Relaxed structures from a DFT study of interstitial Na at the coherent twin boundary on (111) in SiC (F-43m)

They can include metastable forms and reference structures, such as a clean host or a free molecule. Learned potentials proposed many of the starting structures, and made any amorphous part.

A guest at one site (C168NaSi168, charge +1), relaxed in r2SCAN:
337
Lattice="9.2414 -5.3355 0 0 10.671 0 0 0 35.2273" pbc="T T T"
C 4.622 -2.668 1.874
C 7.702 -2.668 1.874
C 0.001 0 1.874
C 3.081 0 1.874
C 6.162 0 1.874
C 1.541 2.668 1.874
C 4.622 2.668 1.874
C 7.702 2.668 1.874
C 0.001 5.336 1.874
C 3.081 5.336 1.874
C 6.162 5.336 1.874
C 1.541 8.003 1.874
Si 6.162 -3.557 2.496
Si 1.541 -0.889 2.497
Si 4.622 -0.889 2.496
Si 7.702 -0.889 2.496
Si 0.001 1.779 2.497
Si 3.081 1.779 2.497
Si 6.162 1.779 2.496
Si 1.541 4.446 2.496
Si 4.622 4.446 2.496
Si 7.702 4.446 2.496
Si 0.001 7.114 2.496
Si 3.081 7.114 2.496
C 6.162 -3.557 4.386
C 1.541 -0.889 4.386
C 4.622 -0.889 4.386
C 7.702 -0.889 4.386
C 0.001 1.779 4.386
C 3.082 1.779 4.386
C 6.162 1.779 4.386
C 1.541 4.447 4.386
C 4.622 4.446 4.386
C 7.702 4.446 4.386
C 0.001 7.114 4.386
C 3.082 7.114 4.386
Si 7.702 -4.447 5.006
Si 3.082 -1.778 5.006
Si 6.162 -1.779 5.006
Si 1.541 0.889 5.006
Si 4.622 0.889 5.006
Si 7.702 0.889 5.006
Si 0.001 3.557 5.006
Si 3.081 3.557 5.006
Si 6.162 3.557 5.006
Si 1.541 6.225 5.006
Si 4.622 6.225 5.006
Si 0.001 8.893 5.006
C 7.702 -4.447 6.897
C 3.082 -1.778 6.897
C 6.163 -1.779 6.897
C 1.541 0.889 6.897
C 4.622 0.888 6.897
C 7.702 0.889 6.897
C 0.002 3.558 6.897
C 3.081 3.558 6.897
C 6.161 3.557 6.897
C 1.541 6.226 6.897
C 4.622 6.225 6.897
C 0 8.893 6.897
Si 4.623 -2.668 7.521
Si 7.704 -2.669 7.519
Si 0.001 0 7.521
Si 3.082 0 7.521
Si 6.163 0 7.521
Si 1.541 2.668 7.521
Si 4.62 2.667 7.519
Si 7.702 2.667 7.521
Si 0.001 5.336 7.521
Si 3.082 5.336 7.521
Si 6.161 5.335 7.521
Si 1.541 8.005 7.519
C 4.624 -2.668 9.419
C 7.707 -2.67 9.416
C 0.001 0 9.419
C 3.082 0 9.419
C 6.164 -0.002 9.419
C 1.542 2.668 9.419
C 4.618 2.665 9.416
C 7.7 2.667 9.419
C 0.002 5.338 9.419
C 3.081 5.338 9.419
C 6.16 5.334 9.419
C 1.542 8.008 9.416
Si 3.084 -1.778 10.032
Si 6.169 -1.783 10.03
Si 1.542 0.889 10.037
Si 4.623 0.887 10.032
Si 7.702 0.889 10.038
Si 0.003 3.559 10.032
Si 3.08 3.559 10.032
Si 6.155 3.553 10.03
Si 9.24 3.557 10.032
Si 1.542 6.233 10.03
Si 4.622 6.225 10.038
Si 7.702 6.223 10.032
C 3.089 -1.778 11.928
C 6.179 -1.788 11.921
C 1.542 0.889 11.932
C 4.625 0.883 11.928
C 7.702 0.889 11.934
C 6.146 3.547 11.921
C 0.006 3.563 11.928
C 3.077 3.563 11.928
C 9.236 3.558 11.928
C 1.542 6.244 11.921
C 4.622 6.225 11.934
C 7.7 6.218 11.928
Si 9.238 -3.555 12.543
Si 4.645 -0.903 12.519
Si 3.086 1.781 12.543
Si 7.679 4.433 12.519
Si 1.542 4.473 12.519
Si 1.542 9.776 12.543
Si 7.709 -0.888 12.555
Si 6.16 1.772 12.555
Si 9.238 1.784 12.555
Si 4.615 4.447 12.555
Si 3.086 7.119 12.555
Si 6.165 7.107 12.555
C 9.221 -3.545 14.433
C 4.719 -0.946 14.413
C 3.103 1.791 14.432
C 7.605 4.39 14.413
C 1.542 4.559 14.413
C 1.542 9.757 14.433
C 7.721 -0.888 14.452
C 6.154 1.762 14.452
C 9.232 1.794 14.452
C 4.604 4.447 14.452
C 3.092 7.129 14.452
C 6.17 7.097 14.452
Si 3.261 -0.104 15.009
Si 1.542 2.874 15.009
Si 9.064 5.232 15.009
Si 7.697 -2.665 15.087
Si 6.201 -0.004 15.089
Si 9.226 0.035 15.089
Si 7.68 2.636 15.089
Si 4.628 2.671 15.087
Si 6.123 5.332 15.089
Si 3.098 5.371 15.089
Si 1.542 7.996 15.087
Si 4.644 7.971 15.089
Na 1.542 0.889 15.728
C 4.628 -2.672 16.975
C 7.704 -2.669 16.977
C 3.109 -0.016 17
C 6.169 -0.003 16.975
C 1.541 2.699 17
C 4.62 2.667 16.977
C 7.696 2.664 16.975
C 0.001 5.342 16.975
C 3.082 5.343 16.975
C 6.156 5.332 16.975
C 9.216 5.32 17
C 1.541 8.005 16.977
Si 6.165 -1.781 17.614
Si 9.235 -1.767 17.622
Si 4.636 0.89 17.622
Si 7.702 0.889 17.616
Si 9.236 3.544 17.622
Si 3.09 3.569 17.622
Si 6.159 3.555 17.614
Si 1.541 6.228 17.614
Si 4.622 6.225 17.616
Si 7.688 6.225 17.622
Si 3.088 8.879 17.622
Si 1.541 0.889 17.838
C 7.7 -4.444 19.507
C 6.16 -1.778 19.498
C 9.239 -1.778 19.507
C 4.624 0.892 19.507
C 7.702 0.889 19.499
C 3.085 3.557 19.507
C 6.164 3.558 19.498
C 1.541 6.222 19.498
C 4.622 6.225 19.499
C 0.002 8.889 19.507
C 3.08 8.889 19.507
C 1.541 0.889 19.623
Si 6.158 -3.554 20.139
Si 4.622 -0.89 20.139
Si 7.697 -0.887 20.139
Si 6.166 1.781 20.139
Si 1.541 4.447 20.139
Si 4.626 4.448 20.139
Si 7.702 4.446 20.139
Si 0.001 7.109 20.139
Si 3.081 7.109 20.139
Si 9.216 -3.542 20.174
Si 3.108 1.793 20.174
Si 1.541 9.751 20.174
C 6.16 -3.555 22.019
C 9.235 -3.553 22.04
C 4.621 -0.889 22.019
C 7.699 -0.889 22.019
C 3.089 1.783 22.04
C 6.164 1.78 22.019
C 1.541 4.445 22.019
C 4.624 4.447 22.019
C 7.702 4.446 22.019
C 0.001 7.111 22.019
C 3.081 7.111 22.019
C 1.541 9.773 22.04
Si 4.62 -2.668 22.653
Si 7.695 -2.664 22.662
Si 3.084 -0.002 22.661
Si 6.161 0.001 22.653
Si 1.541 2.671 22.661
Si 4.629 2.672 22.662
Si 7.704 2.667 22.653
Si 0 5.334 22.653
Si 3.082 5.334 22.653
Si 6.162 5.337 22.653
Si 9.239 5.334 22.661
Si 1.541 7.995 22.662
C 4.62 -2.668 24.532
C 7.699 -2.666 24.538
C 0 -0.001 24.537
C 3.082 -0.001 24.537
C 6.161 0.001 24.532
C 1.541 2.668 24.537
C 4.625 2.67 24.538
C 7.703 2.668 24.532
C 0 5.334 24.532
C 3.082 5.334 24.532
C 6.162 5.336 24.532
C 1.541 7.999 24.538
Si 7.701 -4.446 25.171
Si 6.159 -1.777 25.171
Si 1.541 0.889 25.172
Si 4.623 0.89 25.171
Si 7.702 0.889 25.169
Si -0.001 3.557 25.171
Si 3.082 3.557 25.171
Si 6.164 3.558 25.171
Si 1.541 6.222 25.171
Si 4.621 6.225 25.169
Si 0.001 8.891 25.171
Si 3.081 8.891 25.171
C 7.702 -4.446 27.057
C 3.081 -1.779 27.057
C 6.16 -1.778 27.057
C 1.541 0.889 27.057
C 4.622 0.89 27.057
C 7.702 0.889 27.055
C 0 3.557 27.057
C 3.082 3.557 27.057
C 6.163 3.558 27.057
C 1.541 6.223 27.057
C 4.621 6.225 27.055
C 0.001 8.892 27.057
Si 4.621 -2.668 27.685
Si 7.701 -2.667 27.684
Si 0.001 0 27.685
Si 3.081 0 27.685
Si 6.162 0 27.685
Si 1.541 2.668 27.685
Si 4.622 2.668 27.684
Si 7.702 2.668 27.685
Si 0 5.335 27.685
Si 3.081 5.335 27.685
Si 6.162 5.336 27.685
Si 1.541 8.003 27.684
C 4.621 -2.668 29.566
C 7.702 -2.668 29.566
C 0.001 0 29.566
C 3.081 0 29.566
C 6.162 0 29.566
C 1.541 2.668 29.566
C 4.622 2.668 29.566
C 7.702 2.668 29.566
C 0 5.336 29.566
C 3.081 5.336 29.566
C 6.161 5.336 29.566
C 1.541 8.003 29.566
Si 6.162 -3.557 30.194
Si 1.541 -0.889 30.194
Si 4.621 -0.889 30.194
Si 7.702 -0.889 30.194
Si 0.001 1.779 30.194
Si 3.081 1.779 30.194
Si 6.162 1.779 30.194
Si 1.541 4.446 30.194
Si 4.621 4.446 30.194
Si 7.702 4.446 30.194
Si 0.001 7.114 30.194
Si 3.081 7.114 30.194
C 6.162 -3.557 32.078
C 1.541 -0.889 32.078
C 4.621 -0.889 32.078
C 7.702 -0.889 32.078
C 0.001 1.779 32.078
C 3.081 1.779 32.078
C 6.162 1.779 32.078
C 1.541 4.446 32.078
C 4.621 4.446 32.078
C 7.702 4.446 32.078
C 0.001 7.114 32.078
C 3.081 7.114 32.078
Si 7.702 -4.446 32.704
Si 3.081 -1.778 32.704
Si 6.162 -1.778 32.704
Si 1.541 0.889 32.704
Si 4.621 0.889 32.704
Si 7.702 0.889 32.704
Si 0.001 3.557 32.704
Si 3.081 3.557 32.704
Si 6.162 3.557 32.704
Si 1.541 6.225 32.704
Si 4.621 6.225 32.704
Si 0.001 8.893 32.704
C 7.702 -4.446 34.589
C 3.081 -1.778 34.589
C 6.162 -1.778 34.589
C 1.541 0.889 34.589
C 4.621 0.889 34.589
C 7.702 0.889 34.589
C 0.001 3.557 34.589
C 3.081 3.557 34.589
C 6.162 3.557 34.589
C 1.541 6.225 34.589
C 4.621 6.225 34.589
C 0.001 8.893 34.589
Si 4.622 -2.668 35.214
Si 7.702 -2.668 35.214
Si 0.001 0 35.214
Si 3.081 0 35.214
Si 6.162 0 35.214
Si 1.541 2.668 35.214
Si 4.621 2.668 35.214
Si 7.702 2.668 35.214
Si 0.001 5.336 35.214
Si 3.081 5.336 35.214
Si 6.162 5.336 35.214
Si 1.541 8.003 35.214

A guest at one site (C168NaSi168, charge +1), relaxed in r2SCAN:
337
Lattice="9.2414 -5.3355 0 0 10.671 0 0 0 35.2273" pbc="T T T"
C 4.623 -2.667 1.878
C 7.703 -2.667 1.878
C 0.002 0.001 1.878
C 3.083 0.001 1.878
C 6.163 0.001 1.878
C 1.542 2.668 1.878
C 4.623 2.668 1.878
C 7.703 2.668 1.878
C 0.002 5.336 1.878
C 3.083 5.336 1.878
C 6.163 5.336 1.878
C 1.542 8.004 1.878
Si 6.163 -3.556 2.502
Si 1.542 -0.889 2.502
Si 4.623 -0.889 2.502
Si 7.703 -0.889 2.502
Si 0.002 1.779 2.502
Si 3.083 1.779 2.502
Si 6.163 1.779 2.502
Si 1.542 4.447 2.502
Si 4.623 4.447 2.502
Si 7.703 4.447 2.502
Si 0.002 7.115 2.502
Si 3.083 7.115 2.502
C 6.163 -3.557 4.389
C 1.543 -0.889 4.389
C 4.623 -0.889 4.389
C 7.704 -0.889 4.389
C 0.002 1.779 4.389
C 3.083 1.779 4.389
C 6.163 1.779 4.389
C 1.543 4.447 4.389
C 4.623 4.447 4.389
C 7.703 4.447 4.389
C 0.002 7.115 4.389
C 3.083 7.115 4.389
Si 7.704 -4.446 5.011
Si 3.083 -1.778 5.011
Si 6.163 -1.778 5.011
Si 1.543 0.89 5.011
Si 4.623 0.89 5.011
Si 7.703 0.89 5.011
Si 0.002 3.558 5.011
Si 3.083 3.558 5.011
Si 6.163 3.557 5.011
Si 1.543 6.225 5.011
Si 4.623 6.225 5.011
Si 0.002 8.893 5.011
C 7.704 -4.446 6.899
C 3.083 -1.778 6.899
C 6.164 -1.778 6.899
C 1.543 0.89 6.899
C 4.623 0.889 6.899
C 7.703 0.89 6.899
C 0.003 3.558 6.899
C 3.083 3.558 6.899
C 6.163 3.557 6.899
C 1.543 6.225 6.899
C 4.623 6.225 6.899
C 0.003 8.893 6.899
Si 4.624 -2.668 7.524
Si 7.704 -2.667 7.524
Si 0.003 0 7.525
Si 3.083 0 7.524
Si 6.163 0 7.525
Si 1.543 2.668 7.524
Si 4.623 2.668 7.524
Si 7.704 2.668 7.524
Si 0.003 5.337 7.524
Si 3.083 5.336 7.525
Si 6.163 5.336 7.524
Si 1.543 8.004 7.524
C 4.625 -2.668 9.419
C 7.704 -2.667 9.419
C 0.003 0 9.42
C 3.083 0 9.419
C 6.163 0 9.42
C 1.542 2.668 9.419
C 4.622 2.667 9.419
C 7.703 2.668 9.419
C 0.003 5.338 9.419
C 3.083 5.336 9.42
C 6.163 5.335 9.419
C 1.543 8.004 9.419
Si 7.703 -4.446 10.036
Si 3.085 -1.779 10.035
Si 6.164 -1.778 10.037
Si 1.543 0.89 10.036
Si 4.622 0.889 10.037
Si 7.703 0.891 10.037
Si 0.003 3.559 10.035
Si 3.082 3.557 10.037
Si 6.162 3.556 10.035
Si 1.543 6.226 10.037
Si 4.624 6.224 10.037
Si 0.003 8.893 10.036
C 7.703 -4.446 11.928
C 3.087 -1.78 11.926
C 6.166 -1.779 11.929
C 1.543 0.89 11.928
C 4.622 0.888 11.929
C 7.703 0.892 11.929
C 0.003 3.562 11.926
C 3.081 3.557 11.929
C 6.159 3.555 11.926
C 1.544 6.227 11.929
C 4.625 6.223 11.929
C 0.003 8.893 11.928
Si 6.164 -3.557 12.548
Si 1.548 -0.892 12.54
Si 4.626 -0.891 12.547
Si 7.704 -0.885 12.547
Si 0.003 1.785 12.54
Si 3.083 1.779 12.548
Si 6.16 1.777 12.547
Si 4.62 4.444 12.547
Si 7.699 4.444 12.54
Si 1.542 4.45 12.547
Si 0.003 7.114 12.548
Si 3.087 7.113 12.547
C 6.164 -3.557 14.445
C 1.552 -0.894 14.432
C 4.629 -0.893 14.441
C 7.704 -0.882 14.441
C 0.003 1.789 14.432
C 3.083 1.779 14.445
C 6.157 1.776 14.441
C 4.617 4.442 14.441
C 7.695 4.441 14.432
C 1.542 4.454 14.441
C 0.003 7.115 14.445
C 3.09 7.111 14.441
Si 0.003 0 15.012
Si 4.625 -2.668 15.069
Si 7.702 -2.656 15.051
Si 3.094 -0.004 15.051
Si 6.163 0 15.068
Si 1.544 2.68 15.051
Si 4.622 2.667 15.069
Si 7.694 2.661 15.051
Si 0.003 5.337 15.069
Si 3.083 5.336 15.068
Si 6.153 5.331 15.051
Si 1.552 7.997 15.051
C 7.691 -2.634 16.948
C 0.002 0 16.868
C 3.119 -0.006 16.948
C 7.681 2.64 16.948
C 1.555 2.702 16.948
C 6.128 5.33 16.948
C 1.566 7.976 16.948
C 4.621 -2.666 16.969
C 6.163 0 16.966
C 4.625 2.669 16.969
C 0.002 5.334 16.969
C 3.083 5.336 16.966
Si 7.603 -4.388 17.514
Si 1.643 0.947 17.514
Si 0.002 8.777 17.514
Si 3.087 -1.781 17.598
Si 6.149 -1.764 17.6
Si 4.642 0.895 17.6
Si 7.698 0.871 17.6
Si 0.002 3.562 17.598
Si 3.097 3.571 17.6
Si 6.159 3.555 17.598
Si 1.548 6.206 17.6
Si 4.604 6.23 17.6
Na 0.002 0.001 18.856
C 7.624 -4.4 19.529
C 3.114 -1.796 19.494
C 6.159 -1.768 19.493
C 1.622 0.936 19.529
C 4.633 0.888 19.493
C 7.697 0.881 19.493
C 6.131 3.539 19.494
C 0.002 3.594 19.494
C 3.087 3.567 19.493
C 1.549 6.217 19.493
C 4.612 6.224 19.493
C 0.002 8.801 19.529
Si 6.118 -3.53 20.15
Si 4.636 -0.882 20.133
Si 7.69 -0.881 20.133
Si 3.128 1.805 20.15
Si 6.163 1.764 20.133
Si 1.555 4.455 20.133
Si 4.61 4.454 20.133
Si 0.002 7.062 20.15
Si 3.083 7.099 20.133
Si 1.64 -0.945 20.212
Si 0.002 1.891 20.212
Si 7.606 4.391 20.212
C 6.152 -3.55 22.031
C 4.623 -0.886 22.019
C 7.701 -0.889 22.019
C 3.093 1.785 22.031
C 6.165 1.778 22.019
C 1.544 4.446 22.019
C 4.622 4.449 22.019
C 0.002 7.102 22.031
C 3.081 7.113 22.019
C 1.555 -0.896 22.057
C 0.002 1.793 22.057
C 7.691 4.44 22.057
Si 4.615 -2.663 22.663
Si 7.689 -2.659 22.671
Si 0.002 0.001 22.664
Si 3.097 0.008 22.671
Si 6.163 0.001 22.657
Si 1.556 2.677 22.671
Si 4.63 2.673 22.663
Si 7.703 2.652 22.671
Si 0.002 5.328 22.663
Si 3.082 5.336 22.657
Si 6.148 5.344 22.671
Si 1.543 7.988 22.671
C 4.618 -2.665 24.54
C 7.699 -2.665 24.544
C 0.002 0.001 24.538
C 3.086 0.003 24.544
C 6.163 0.001 24.536
C 1.546 2.671 24.544
C 4.627 2.671 24.54
C 7.703 2.664 24.544
C 0.002 5.331 24.54
C 3.082 5.336 24.536
C 6.159 5.339 24.544
C 1.542 8 24.544
Si 7.701 -4.444 25.179
Si 3.081 -1.777 25.18
Si 6.159 -1.776 25.18
Si 1.544 0.891 25.179
Si 4.626 0.892 25.18
Si 7.703 0.886 25.18
Si 0.002 3.557 25.18
Si 3.086 3.559 25.18
Si 6.164 3.558 25.18
Si 1.542 6.221 25.18
Si 4.619 6.228 25.18
Si 0.002 8.891 25.179
C 7.703 -4.445 27.062
C 3.081 -1.777 27.063
C 6.161 -1.777 27.063
C 1.542 0.89 27.062
C 4.624 0.891 27.063
C 7.703 0.888 27.063
C 0.002 3.557 27.063
C 3.084 3.558 27.063
C 6.164 3.558 27.063
C 1.542 6.224 27.063
C 4.621 6.227 27.063
C 0.002 8.893 27.062
Si 4.621 -2.666 27.693
Si 7.702 -2.667 27.692
Si 0.002 0.001 27.692
Si 3.083 0.001 27.692
Si 6.163 0.001 27.694
Si 1.543 2.669 27.692
Si 4.623 2.669 27.693
Si 7.703 2.668 27.692
Si 0.002 5.335 27.693
Si 3.082 5.336 27.694
Si 6.162 5.337 27.692
Si 1.542 8.003 27.692
C 4.622 -2.667 29.572
C 7.703 -2.667 29.571
C 0.002 0.001 29.571
C 3.082 0.001 29.571
C 6.163 0.001 29.572
C 1.542 2.668 29.571
C 4.623 2.669 29.572
C 7.703 2.668 29.571
C 0.002 5.336 29.572
C 3.082 5.336 29.572
C 6.163 5.337 29.571
C 1.542 8.004 29.571
Si 6.163 -3.556 30.202
Si 1.542 -0.888 30.201
Si 4.622 -0.888 30.202
Si 7.703 -0.889 30.202
Si 0.002 1.779 30.201
Si 3.082 1.779 30.202
Si 6.163 1.779 30.202
Si 1.542 4.447 30.202
Si 4.623 4.447 30.202
Si 7.703 4.447 30.201
Si 0.002 7.115 30.202
Si 3.082 7.115 30.202
C 6.163 -3.556 32.083
C 1.542 -0.888 32.082
C 4.623 -0.888 32.083
C 7.703 -0.889 32.083
C 0.002 1.779 32.082
C 3.082 1.779 32.083
C 6.163 1.779 32.083
C 1.542 4.447 32.083
C 4.623 4.447 32.083
C 7.703 4.447 32.082
C 0.002 7.115 32.083
C 3.082 7.115 32.083
Si 7.703 -4.445 32.711
Si 3.082 -1.778 32.711
Si 6.163 -1.778 32.711
Si 1.542 0.89 32.711
Si 4.623 0.89 32.711
Si 7.703 0.89 32.711
Si 0.002 3.558 32.711
Si 3.082 3.558 32.711
Si 6.163 3.558 32.711
Si 1.542 6.225 32.711
Si 4.623 6.226 32.711
Si 0.002 8.893 32.711
C 7.703 -4.446 34.594
C 3.082 -1.778 34.594
C 6.163 -1.778 34.594
C 1.542 0.89 34.594
C 4.623 0.89 34.594
C 7.703 0.89 34.594
C 0.002 3.558 34.594
C 3.083 3.558 34.594
C 6.163 3.558 34.594
C 1.542 6.225 34.594
C 4.623 6.226 34.594
C 0.002 8.893 34.594
Si 4.623 -2.667 35.22
Si 7.703 -2.667 35.22
Si 0.002 0.001 35.22
Si 3.083 0.001 35.22
Si 6.163 0.001 35.22
Si 1.542 2.668 35.22
Si 4.623 2.668 35.22
Si 7.703 2.668 35.22
Si 0.002 5.336 35.22
Si 3.083 5.336 35.22
Si 6.163 5.336 35.22
Si 1.542 8.004 35.22
